Relaxed structures: LaInO3/La0.5Bi0.5ScO3 on LaInO3(001)

Each layer is strained to the substrate's lattice, and an alloy is one ordered cell. In a superlattice, the layers' middles were held while the interfaces relaxed.

Bulk La0.5Bi0.5ScO3, strained in its (001) plane, started from a⁻a⁻c⁻ tilts (La0.5Bi0.5ScO3), relaxed in r2SCAN:
{"group": "P2/c", "cell": {"a": 5.839, "b": 5.839, "c": 7.968, "beta": 90.5}, "sites": [["Bi", "2e", 0, 0.0182, 0.75], ["La", "2f", 0.5, 0.4901, 0.75], ["O", "2e", 0, 0.4088, 0.75], ["O", "2f", 0.5, 0.0805, 0.75], ["O", "4g", 0.1902, 0.19, 0.0388], ["O", "4g", 0.3117, 0.3144, 0.4677], ["Sc", "2c", 0, 0.5, 0], ["Sc", "2d", 0.5, 0, 0]]}
